Relaxed surfaces of Pd2MgPb (Fm-3m)

Miller indices refer to the conventional cell with roughly a = 6.6 Å. A slab's termination, or an adsorbate's site, needn't be the most stable one. Unless it was free, the lattice is the bulk crystal's, which may come from another functional.

A (110) slab (4 Mg, 4 Pb and 8 Pd atoms), relaxed in RPBE:
16
Lattice="4.7585 0 0 0 6.7296 0 0 0 21.5578" pbc="T T F"
Pb 0 3.365 6.837
Mg 0 0 7.352
Pd 2.379 1.793 7.448
Pd 2.379 4.937 7.448
Pd 0 1.803 9.481
Pd 0 4.926 9.481
Pb 2.379 0 9.625
Mg 2.379 3.365 9.682
Mg 0 0 11.875
Pb 0 3.365 11.933
Pd 2.379 1.562 12.076
Pd 2.379 5.168 12.076
Pd 0 1.572 14.11
Pd 0 5.158 14.11
Mg 2.379 3.365 14.206
Pb 2.379 0 14.721

A (110) slab with O added as an adsorbate (8 Mg, 1 O, 8 Pb and 16 Pd atoms), relaxed in RPBE with the first 16 atoms held:
33
Lattice="4.7585 6.7296 0 -4.7585 6.7296 0 0 0 21.5578" pbc="T T F"
Pb 0 3.365 5.587
Pb 0 10.094 5.587
Mg 0 0 6.102
Mg 0 6.73 6.102
Pd -2.379 4.937 6.198
Pd 2.379 4.937 6.198
Pd -2.379 8.522 6.198
Pd 2.379 8.522 6.198
Pd 0 1.803 8.231
Pd 0 4.926 8.231
Pd 0 8.533 8.231
Pd 0 11.656 8.231
Mg -2.379 3.365 8.432
Mg 2.379 3.365 8.432
Pb -2.379 6.73 8.375
Pb 2.379 6.73 8.375
Pb -0.006 3.365 10.626
Mg 0.006 6.8 10.552
Mg 0.006 13.388 10.552
Pb 0.007 10.094 10.66
Pd -2.339 5.112 10.932
Pd 2.419 8.347 10.932
Pd 2.357 5.074 10.961
Pd -2.402 8.385 10.961
Pd 0.001 1.204 12.842
Pd 0.001 5.525 12.842
Pd 0.039 8.411 12.846
Pd 0.039 11.778 12.846
Mg -1.966 3.365 13.149
Mg 1.905 3.365 13.17
Pb -2.367 6.745 13.543
Pb 2.392 6.714 13.543
O -0.034 3.365 13.679

A (110) slab with O added as an adsorbate (8 Mg, 1 O, 8 Pb and 16 Pd atoms), relaxed in RPBE with the first 16 atoms held:
33
Lattice="4.7585 6.7296 0 -4.7585 6.7296 0 0 0 21.5578" pbc="T T F"
Pb 0 3.365 5.587
Pb 0 10.094 5.587
Mg 0 0 6.102
Mg 0 6.73 6.102
Pd -2.379 4.937 6.198
Pd 2.379 4.937 6.198
Pd -2.379 8.522 6.198
Pd 2.379 8.522 6.198
Pd 0 1.803 8.231
Pd 0 4.926 8.231
Pd 0 8.533 8.231
Pd 0 11.656 8.231
Mg -2.379 3.365 8.432
Mg 2.379 3.365 8.432
Pb -2.379 6.73 8.375
Pb 2.379 6.73 8.375
Mg 4.746 6.722 10.515
Pb -0.04 3.324 10.682
Pd 2.385 5.044 10.727
Mg -0.022 6.659 10.666
Pb 0.005 10.054 10.671
Pd -2.377 5.237 10.84
Pd 2.306 8.132 10.906
Pd -2.375 8.39 10.904
Pd -0.138 1.428 12.742
Pd -0.076 11.975 12.749
Pd -0.344 5.023 12.896
Pd 0.006 8.243 12.868
Mg 2.211 10.095 12.878
Mg -2.327 10.098 13.095
Pb -2.49 6.769 13.511
Pb 2.292 6.746 13.928
O 1.404 4.678 14.075

A (110) slab with CO added as an adsorbate (1 C, 8 Mg, 1 O, 8 Pb and 16 Pd atoms), relaxed in RPBE with the first 16 atoms held:
34
Lattice="4.7585 6.7296 0 -4.7585 6.7296 0 0 0 21.5578" pbc="T T F"
Pb 0 3.365 5.587
Pb 0 10.094 5.587
Mg 0 0 6.102
Mg 0 6.73 6.102
Pd -2.379 4.937 6.198
Pd 2.379 4.937 6.198
Pd -2.379 8.522 6.198
Pd 2.379 8.522 6.198
Pd 0 1.803 8.231
Pd 0 4.926 8.231
Pd 0 8.533 8.231
Pd 0 11.656 8.231
Mg -2.379 3.365 8.432
Mg 2.379 3.365 8.432
Pb -2.379 6.73 8.375
Pb 2.379 6.73 8.375
Mg 0 0.065 10.65
Pb 0 3.364 10.628
Mg 0 6.664 10.652
Pb 0 10.094 10.69
Pd -2.359 5.16 10.873
Pd 2.36 5.161 10.873
Pd -2.398 8.297 10.874
Pd 2.398 8.297 10.874
Pd 0 8.186 12.829
Pd 0 12.006 12.828
Mg -2.194 10.094 12.98
Mg 2.194 10.094 12.981
Pd 0.001 1.925 13.152
Pd 0.001 4.801 13.151
Pb -2.378 6.727 13.511
Pb 2.378 6.729 13.511
C 0.005 3.363 14.618
O 0.008 3.364 15.798

A (110) slab with CO added as an adsorbate (1 C, 8 Mg, 1 O, 8 Pb and 16 Pd atoms), relaxed in RPBE with the first 16 atoms held:
34
Lattice="4.7585 6.7296 0 -4.7585 6.7296 0 0 0 21.5578" pbc="T T F"
Pb 0 3.365 5.587
Pb 0 10.094 5.587
Mg 0 0 6.102
Mg 0 6.73 6.102
Pd -2.379 4.937 6.198
Pd 2.379 4.937 6.198
Pd -2.379 8.522 6.198
Pd 2.379 8.522 6.198
Pd 0 1.803 8.231
Pd 0 4.926 8.231
Pd 0 8.533 8.231
Pd 0 11.656 8.231
Mg -2.379 3.365 8.432
Mg 2.379 3.365 8.432
Pb -2.379 6.73 8.375
Pb 2.379 6.73 8.375
Pb 0 10.09 10.648
Mg 0 13.442 10.598
Pb 0 3.334 10.665
Mg 0 6.769 10.723
Pd -2.348 5.157 10.807
Pd 2.348 5.157 10.807
Pd -2.318 8.273 10.922
Pd 2.318 8.273 10.922
Pd 0 1.512 12.829
Pd 0 11.873 12.807
Pd 0 5.099 12.852
Mg -2.288 3.4 12.965
Mg 2.288 3.4 12.965
Pd 0 8.752 13.21
Pb -2.382 6.699 13.472
Pb 2.382 6.699 13.472
C 0 9.015 15.108
O 0 9.194 16.254

A (110) slab (8 Mg, 8 Pb and 16 Pd atoms), relaxed in RPBE with the first 16 atoms held:
32
Lattice="4.7585 6.7296 0 -4.7585 6.7296 0 0 0 21.5578" pbc="T T F"
Pb 0 3.365 5.587
Pb 0 10.094 5.587
Mg 0 0 6.102
Mg 0 6.73 6.102
Pd -2.379 4.937 6.198
Pd 2.379 4.937 6.198
Pd -2.379 8.522 6.198
Pd 2.379 8.522 6.198
Pd 0 1.803 8.231
Pd 0 4.926 8.231
Pd 0 8.533 8.231
Pd 0 11.656 8.231
Mg -2.379 3.365 8.432
Mg 2.379 3.365 8.432
Pb -2.379 6.73 8.375
Pb 2.379 6.73 8.375
Mg 0 0.006 10.627
Mg 0 6.723 10.627
Pb 0 3.365 10.675
Pb 0 10.094 10.68
Pd -2.383 5.172 10.833
Pd 2.383 5.172 10.833
Pd -2.376 8.287 10.833
Pd 2.376 8.287 10.833
Pd 0 8.298 12.85
Pd 0 11.89 12.85
Pd 0 1.591 12.855
Pd 0 5.138 12.855
Mg -2.375 10.094 12.962
Mg 2.376 10.094 12.962
Pb -2.379 6.729 13.481
Pb 2.379 6.73 13.481
